Relaxed structures: Fm-3m TiN(100) on Pm-3m Ca3PN(100)

10 cells of TiN(100) on 4 of Ca3PN(100), with [021] along [001]; the film is strained by −0.7% and −0.7% in the plane and +0.5% along its normal. The learned potential PET-MAD placed the film on the substrate, for up to three pairs of terminations. DFT then relaxed up to 6 Å on each side of the interface, with the rest of the substrate held and the rest of the film rigid, and the same atoms of each slab alone.

The interface (60 Ca, 80 N, 20 P and 60 Ti atoms), relaxed in r2SCAN+rVV10:
220
Lattice="0 9.3948 0 -9.3948 0 0 0 0 50.4" pbc="T T F"
Ca -3.041 -0.001 7.022
Ca -3.041 4.697 7.022
N -2.438 2.343 7.116
N -2.438 7.041 7.116
Ca -0.342 2.348 7.485
Ca -0.342 7.045 7.485
P -9.216 0.001 9.292
Ca -6.713 2.347 9.307
Ca -3.012 2.346 9.312
P -9.216 4.698 9.292
Ca -6.713 7.044 9.307
Ca -3.012 7.044 9.312
P -4.734 4.694 9.595
P -4.734 9.392 9.595
Ca -0.01 2.345 11.4
Ca -0.01 7.043 11.4
N -7.024 2.346 11.57
N -2.355 2.347 11.616
Ca -7.08 4.695 11.597
Ca -2.278 4.695 11.577
N -7.024 7.044 11.57
N -2.355 7.044 11.616
Ca -7.08 9.393 11.597
Ca -2.278 9.392 11.577
Ca -4.696 2.343 11.881
Ca -4.696 7.04 11.881
P -4.697 0 13.952
P 0 0 13.952
Ca -7.046 2.349 13.952
Ca -2.349 2.349 13.952
P -4.697 4.697 13.952
P 0 4.697 13.952
Ca -7.046 7.046 13.952
Ca -2.349 7.046 13.952
Ca -7.046 0 16.301
Ca -2.349 0 16.301
N -7.046 2.349 16.301
Ca -4.697 2.349 16.301
N -2.349 2.349 16.301
Ca 0 2.349 16.301
Ca -7.046 4.697 16.301
Ca -2.349 4.697 16.301
N -7.046 7.046 16.301
Ca -4.697 7.046 16.301
N -2.349 7.046 16.301
Ca 0 7.046 16.301
P -4.697 0 18.649
P 0 0 18.649
Ca -7.046 2.349 18.649
Ca -2.349 2.349 18.649
P -4.697 4.697 18.649
P 0 4.697 18.649
Ca -7.046 7.046 18.649
Ca -2.349 7.046 18.649
Ca -7.046 0 20.998
Ca -2.349 0 20.998
N -7.046 2.349 20.998
Ca -4.697 2.349 20.998
N -2.349 2.349 20.998
Ca 0 2.349 20.998
Ca -7.046 4.697 20.998
Ca -2.349 4.697 20.998
N -7.046 7.046 20.998
Ca -4.697 7.046 20.998
N -2.349 7.046 20.998
Ca 0 7.046 20.998
P -4.697 0 23.347
P 0 0 23.347
Ca -7.046 2.349 23.347
Ca -2.349 2.349 23.347
P -4.697 4.697 23.347
P 0 4.697 23.347
Ca -7.046 7.046 23.347
Ca -2.349 7.046 23.347
Ca -0.01 2.004 25.471
Ca -9.358 7.398 25.503
Ca -6.62 0.009 25.679
N -7.072 2.339 25.714
Ca -1.897 4.699 25.663
N -2.3 6.998 25.741
N -7.05 7.083 25.725
Ca -2.654 9.388 25.68
N -2.363 2.387 25.802
Ca -7.36 4.733 25.784
Ca -4.729 2.748 25.898
Ca -4.684 6.71 25.899
P -0.08 0.013 27.569
P -4.506 9.128 27.846
P -0.022 4.719 27.943
Ca -7.566 2.321 27.971
Ca -1.967 7.111 27.997
Ca -2.112 2.301 28.077
Ca -7.274 7.219 28.065
P -5.221 4.738 28.229
Ca -4.789 7.061 30.114
Ca -5.548 0.897 30.181
Ca -7.373 4.318 30.223
Ca -8.804 9.39 30.233
N -7.573 2 30.445
N -6.771 8.204 30.456
Ti -7.648 1.911 32.323
Ti -6.764 8.301 32.307
N -5.779 0.9 32.593
N -2.981 1.837 32.642
N -6.75 3.763 32.629
N -4.841 7.436 32.597
N -8.638 9.341 32.597
N -0.182 2.788 32.706
N -3.919 4.659 32.66
N -1.106 5.585 32.702
N -7.701 6.478 32.696
N -2.034 8.406 32.67
Ti -3.869 9.333 32.847
Ti -1.134 0.929 32.872
Ti -4.812 2.811 32.864
Ti -2.055 3.719 32.87
Ti -8.696 4.656 32.942
Ti -5.786 5.57 32.91
Ti -2.936 6.507 32.875
Ti -0.195 7.437 32.874
Ti -5.851 0.864 34.81
N -1.094 0.886 34.832
N -7.679 1.831 34.803
N -4.87 2.763 34.825
N -2.993 6.535 34.848
Ti -4.897 7.497 34.85
N -0.159 7.476 34.837
N -6.74 8.405 34.804
Ti -8.558 9.37 34.826
N -3.931 9.352 34.817
Ti -2.993 1.833 34.884
Ti -0.121 2.731 34.883
Ti -6.767 3.659 34.87
N -2.038 3.701 34.851
N -8.621 4.652 34.877
Ti -3.926 4.664 34.896
N -5.811 5.583 34.853
Ti -1.115 5.58 34.913
Ti -7.66 6.576 34.881
Ti -2.039 8.405 34.887
Ti -1.101 0.895 36.917
Ti -4.867 2.763 36.912
Ti -2.054 3.707 36.93
Ti -8.621 4.64 36.934
Ti -5.801 5.595 36.927
Ti -2.981 6.531 36.931
Ti -0.156 7.474 36.922
Ti -3.934 9.344 36.913
N -5.806 0.888 36.964
Ti -7.67 1.816 36.956
N -2.986 1.827 36.988
N -0.162 2.764 36.99
N -6.742 3.706 36.983
N -3.927 4.649 36.997
N -1.103 5.587 37.004
N -7.679 6.532 36.989
N -4.867 7.471 36.979
Ti -6.744 8.415 36.958
N -2.043 8.41 36.988
N -8.615 9.348 36.971
Ti -5.803 0.891 39.094
N -1.103 0.891 39.063
N -7.68 1.83 39.063
Ti -2.984 1.831 39.094
N -4.861 2.769 39.063
Ti -0.166 2.77 39.094
Ti -6.742 3.71 39.094
N -2.043 3.709 39.063
N -8.619 4.649 39.063
Ti -3.924 4.649 39.094
N -5.801 5.588 39.063
Ti -1.105 5.588 39.094
Ti -7.682 6.528 39.094
N -2.982 6.527 39.063
Ti -4.863 7.468 39.094
N -0.164 7.467 39.063
N -6.74 8.406 39.063
Ti -2.045 8.407 39.094
Ti -8.621 9.347 39.094
N -3.922 9.346 39.063
N -5.801 0.89 41.199
Ti -1.105 0.889 41.179
Ti -7.682 1.829 41.179
N -2.983 1.829 41.199
Ti -4.863 2.769 41.179
N -0.164 2.769 41.199
N -6.741 3.708 41.199
Ti -2.045 3.708 41.179
Ti -8.621 4.647 41.179
N -3.922 4.648 41.199
Ti -5.803 5.587 41.179
N -1.104 5.587 41.199
N -7.68 6.527 41.199
Ti -2.985 6.526 41.179
N -4.862 7.466 41.199
Ti -0.166 7.466 41.179
Ti -6.742 8.405 41.179
N -2.043 8.406 41.199
N -8.62 9.345 41.199
Ti -3.924 9.345 41.179
Ti -5.8 0.889 43.187
Ti -2.982 1.829 43.187
Ti -0.164 2.768 43.187
Ti -6.74 3.708 43.187
Ti -3.921 4.647 43.187
Ti -1.103 5.587 43.187
Ti -7.679 6.526 43.187
Ti -4.861 7.465 43.187
Ti -2.042 8.405 43.187
Ti -8.619 9.344 43.187
N -1.102 0.892 43.377
N -7.678 1.831 43.377
N -4.86 2.77 43.377
N -2.041 3.71 43.377
N -8.617 4.649 43.377
N -5.799 5.589 43.377
N -2.981 6.528 43.377
N -0.162 7.468 43.377
N -6.739 8.407 43.377
N -3.92 9.347 43.377

The strained slab of Fm-3m TiN(100) alone (60 N and 60 Ti atoms), relaxed in r2SCAN+rVV10:
120
Lattice="0 9.3948 0 -9.3948 0 0 0 0 24" pbc="T T F"
N -5.803 0.895 6.66
N -2.985 1.835 6.66
N -0.166 2.774 6.66
N -6.742 3.714 6.66
N -3.924 4.653 6.66
N -1.106 5.593 6.66
N -7.682 6.532 6.66
N -4.864 7.472 6.66
N -2.045 8.411 6.66
N -8.622 9.351 6.66
Ti -1.106 0.895 6.84
Ti -7.682 1.835 6.84
Ti -4.864 2.774 6.84
Ti -2.045 3.714 6.84
Ti -8.621 4.653 6.84
Ti -5.803 5.593 6.84
Ti -2.985 6.532 6.84
Ti -0.166 7.472 6.84
Ti -6.742 8.411 6.84
Ti -3.924 9.351 6.84
N -1.106 0.896 8.822
N -7.682 1.835 8.822
N -4.863 2.775 8.822
N -2.045 3.714 8.822
N -8.621 4.654 8.822
N -5.803 5.593 8.822
N -2.984 6.533 8.822
N -0.166 7.472 8.822
N -6.742 8.411 8.822
N -3.924 9.351 8.822
Ti -5.803 0.896 8.866
Ti -2.985 1.835 8.865
Ti -0.166 2.775 8.866
Ti -6.742 3.714 8.866
Ti -3.924 4.654 8.865
Ti -1.106 5.593 8.866
Ti -7.682 6.533 8.866
Ti -4.863 7.472 8.866
Ti -2.045 8.411 8.865
Ti -8.621 9.351 8.866
Ti -1.105 0.896 10.912
Ti -7.681 1.835 10.912
Ti -4.863 2.775 10.912
Ti -2.044 3.714 10.912
Ti -8.621 4.654 10.912
Ti -5.803 5.593 10.912
Ti -2.984 6.533 10.912
Ti -0.166 7.473 10.912
Ti -6.742 8.412 10.912
Ti -3.924 9.351 10.912
N -5.803 0.896 10.977
N -2.984 1.835 10.977
N -0.166 2.775 10.977
N -6.742 3.714 10.977
N -3.924 4.654 10.977
N -1.105 5.593 10.977
N -7.682 6.533 10.977
N -4.863 7.472 10.977
N -2.045 8.412 10.977
N -8.621 9.351 10.977
N -1.104 0.896 13.047
N -7.681 1.835 13.047
N -4.862 2.775 13.047
N -2.044 3.714 13.047
N -8.62 4.654 13.047
N -5.801 5.593 13.047
N -2.983 6.533 13.047
N -0.165 7.472 13.047
N -6.741 8.412 13.047
N -3.923 9.351 13.047
Ti -5.804 0.896 13.078
Ti -2.985 1.836 13.078
Ti -0.167 2.775 13.078
Ti -6.743 3.715 13.078
Ti -3.925 4.654 13.078
Ti -1.106 5.594 13.078
Ti -7.683 6.533 13.078
Ti -4.864 7.473 13.078
Ti -2.046 8.412 13.078
Ti -8.622 9.352 13.078
N -5.802 0.895 15.183
Ti -1.106 0.895 15.163
Ti -7.683 1.834 15.163
N -2.984 1.835 15.183
Ti -4.864 2.774 15.163
N -0.165 2.774 15.183
N -6.742 3.714 15.183
Ti -2.046 3.713 15.163
Ti -8.622 4.653 15.163
N -3.923 4.653 15.183
Ti -5.804 5.592 15.163
N -1.105 5.593 15.183
N -7.681 6.532 15.183
Ti -2.985 6.532 15.163
N -4.862 7.472 15.183
Ti -0.167 7.471 15.163
Ti -6.743 8.411 15.163
N -2.044 8.411 15.183
N -8.62 9.351 15.183
Ti -3.925 9.35 15.163
Ti -5.801 0.894 17.171
Ti -2.983 1.834 17.171
Ti -0.164 2.773 17.171
Ti -6.741 3.713 17.171
Ti -3.922 4.652 17.171
Ti -1.104 5.592 17.171
Ti -7.68 6.531 17.171
Ti -4.862 7.471 17.171
Ti -2.043 8.41 17.171
Ti -8.62 9.35 17.171
N -1.103 0.897 17.362
N -7.679 1.836 17.362
N -4.861 2.776 17.362
N -2.042 3.715 17.362
N -8.618 4.655 17.362
N -5.8 5.594 17.362
N -2.982 6.534 17.362
N -0.163 7.473 17.362
N -6.739 8.412 17.362
N -3.921 9.352 17.362

The interface (60 Ca, 80 N, 20 P and 60 Ti atoms), relaxed in r2SCAN+rVV10:
220
Lattice="0 9.3948 0 -9.3948 0 0 0 0 50.4" pbc="T T F"
Ca -1.992 2.349 6.961
Ca -1.992 7.046 6.961
P -0.387 4.691 7.325
P -0.387 9.389 7.325
Ca -7.16 4.694 8.604
Ca -7.16 9.392 8.604
Ca -9.29 2.343 9.081
Ca -9.29 7.04 9.081
N -2.506 2.345 9.216
N -2.506 7.042 9.216
N -6.971 2.348 9.251
N -6.971 7.045 9.251
Ca -2.227 4.695 9.483
Ca -2.227 9.392 9.483
Ca -4.748 2.348 9.814
Ca -4.748 7.046 9.814
Ca -7.264 2.348 11.559
Ca -7.264 7.045 11.559
P -4.595 0.002 11.736
Ca -2.212 2.346 11.657
P -4.595 4.7 11.736
Ca -2.212 7.043 11.657
P -0.056 0.003 11.763
P -0.056 4.7 11.763
Ca -7.046 0 13.961
Ca -2.349 0 13.961
N -7.046 2.349 13.961
Ca -4.697 2.349 13.961
N -2.349 2.349 13.961
Ca 0 2.349 13.961
Ca -7.046 4.697 13.961
Ca -2.349 4.697 13.961
N -7.046 7.046 13.961
Ca -4.697 7.046 13.961
N -2.349 7.046 13.961
Ca 0 7.046 13.961
P -4.697 0 16.31
P 0 0 16.31
Ca -7.046 2.349 16.31
Ca -2.349 2.349 16.31
P -4.697 4.697 16.31
P 0 4.697 16.31
Ca -7.046 7.046 16.31
Ca -2.349 7.046 16.31
Ca -7.046 0 18.659
Ca -2.349 0 18.659
N -7.046 2.349 18.659
Ca -4.697 2.349 18.659
N -2.349 2.349 18.659
Ca 0 2.349 18.659
Ca -7.046 4.697 18.659
Ca -2.349 4.697 18.659
N -7.046 7.046 18.659
Ca -4.697 7.046 18.659
N -2.349 7.046 18.659
Ca 0 7.046 18.659
P -4.697 0 21.008
P 0 0 21.008
Ca -7.046 2.349 21.008
Ca -2.349 2.349 21.008
P -4.697 4.697 21.008
P 0 4.697 21.008
Ca -7.046 7.046 21.008
Ca -2.349 7.046 21.008
Ca -7.046 0 23.356
Ca -2.349 0 23.356
N -7.046 2.349 23.356
Ca -4.697 2.349 23.356
N -2.349 2.349 23.356
Ca 0 2.349 23.356
Ca -7.046 4.697 23.356
Ca -2.349 4.697 23.356
N -7.046 7.046 23.356
Ca -4.697 7.046 23.356
N -2.349 7.046 23.356
Ca 0 7.046 23.356
P -4.733 0.003 25.586
Ca -6.873 2.421 25.646
P -9.268 4.715 25.648
P -4.75 4.696 25.62
Ca -6.881 6.98 25.649
P -9.294 9.386 25.617
Ca -2.61 2.337 25.765
Ca -2.57 7.056 25.773
Ca -0.05 2.333 27.493
Ca -0.03 7.077 27.558
Ca -6.882 0.007 27.681
Ca -6.891 4.703 27.913
N -7.181 2.348 28.039
N -2.285 2.348 28.073
N -7.139 7.061 28.055
N -2.278 7.055 28.097
Ca -4.601 2.383 28.364
Ca -4.578 7.03 28.371
Ca -2.375 0.022 28.7
Ca -2.381 4.684 28.693
P -5.115 0.06 30.053
P -5.013 4.684 30.137
Ca -7.067 2.118 30.276
Ca -6.929 7.297 30.306
Ti -5.729 0.324 32.746
N -1.11 0.37 32.726
N -7.671 1.334 32.66
N -2.042 3.193 32.718
N -8.607 4.125 32.736
Ti -3.954 4.146 32.737
N -0.159 6.938 32.727
N -6.748 7.845 32.717
N -4.872 2.257 32.788
N -2.968 6.013 32.776
N -3.886 8.802 32.841
Ti -2.985 1.314 32.889
Ti -0.188 2.26 32.905
N -5.835 5.08 32.921
Ti -1.115 5.077 32.916
Ti -4.827 6.909 32.914
Ti -2.049 7.883 32.925
Ti -8.656 8.833 32.88
Ti -6.705 3.237 32.995
Ti -7.7 5.96 33.005
N -5.793 0.369 34.875
Ti -1.097 0.383 34.936
Ti -7.652 1.284 34.901
N -2.978 1.31 34.889
Ti -4.852 2.24 34.931
N -0.165 2.247 34.889
N -6.738 3.184 34.949
Ti -2.076 3.203 34.931
N -3.921 4.121 34.877
N -1.107 5.068 34.9
Ti -2.987 5.988 34.95
N -4.857 6.949 34.916
Ti -6.736 7.904 34.913
N -2.049 7.89 34.906
N -8.619 8.828 34.876
Ti -3.942 8.836 34.942
Ti -8.634 4.108 34.961
Ti -5.768 5.064 34.983
N -7.678 6.005 34.951
Ti -0.163 6.959 34.953
Ti -5.805 0.368 37.001
N -7.678 1.308 37.045
Ti -2.981 1.308 36.992
Ti -0.162 2.247 36.992
Ti -6.741 3.185 37.01
Ti -3.915 4.13 37.012
Ti -1.099 5.066 36.997
Ti -7.684 6.01 37.015
Ti -4.857 6.951 37.007
Ti -2.036 7.883 36.998
Ti -8.618 8.828 36.995
N -1.101 0.37 37.053
N -4.858 2.248 37.059
N -2.041 3.188 37.052
N -8.62 4.128 37.066
N -5.798 5.068 37.08
N -2.978 6.007 37.063
N -0.164 6.948 37.061
N -6.74 7.887 37.054
N -3.918 8.826 37.062
N -5.798 0.37 39.135
N -2.979 1.309 39.135
N -0.161 2.249 39.135
N -6.737 3.188 39.135
N -3.918 4.128 39.135
N -1.1 5.067 39.135
N -7.676 6.007 39.135
N -4.858 6.946 39.135
N -2.04 7.886 39.135
N -8.616 8.825 39.135
Ti -1.102 0.37 39.166
Ti -7.679 1.31 39.166
Ti -4.86 2.249 39.166
Ti -2.042 3.189 39.166
Ti -8.618 4.128 39.166
Ti -5.8 5.068 39.166
Ti -2.981 6.007 39.166
Ti -0.163 6.947 39.166
Ti -6.739 7.886 39.166
Ti -3.921 8.826 39.166
Ti -5.8 0.369 41.25
N -1.101 0.369 41.27
N -7.677 1.309 41.27
Ti -2.981 1.308 41.25
N -4.859 2.248 41.27
Ti -0.163 2.248 41.25
Ti -6.739 3.187 41.25
N -2.04 3.188 41.27
N -8.616 4.127 41.27
Ti -3.921 4.127 41.25
N -5.798 5.067 41.27
Ti -1.102 5.066 41.25
Ti -7.679 6.006 41.25
N -2.979 6.006 41.27
Ti -4.86 6.945 41.25
N -0.161 6.946 41.27
N -6.737 7.885 41.27
Ti -2.042 7.885 41.25
Ti -8.618 8.824 41.25
N -3.919 8.825 41.27
Ti -1.1 0.368 43.258
Ti -7.676 1.308 43.258
Ti -4.858 2.247 43.258
Ti -2.039 3.187 43.258
Ti -8.616 4.126 43.258
Ti -5.797 5.066 43.258
Ti -2.979 6.005 43.258
Ti -0.16 6.945 43.258
Ti -6.737 7.884 43.258
Ti -3.918 8.824 43.258
N -5.796 0.371 43.449
N -2.978 1.31 43.449
N -0.159 2.25 43.449
N -6.735 3.189 43.449
N -3.917 4.129 43.449
N -1.099 5.068 43.449
N -7.675 6.008 43.449
N -4.857 6.947 43.449
N -2.038 7.887 43.449
N -8.614 8.826 43.449
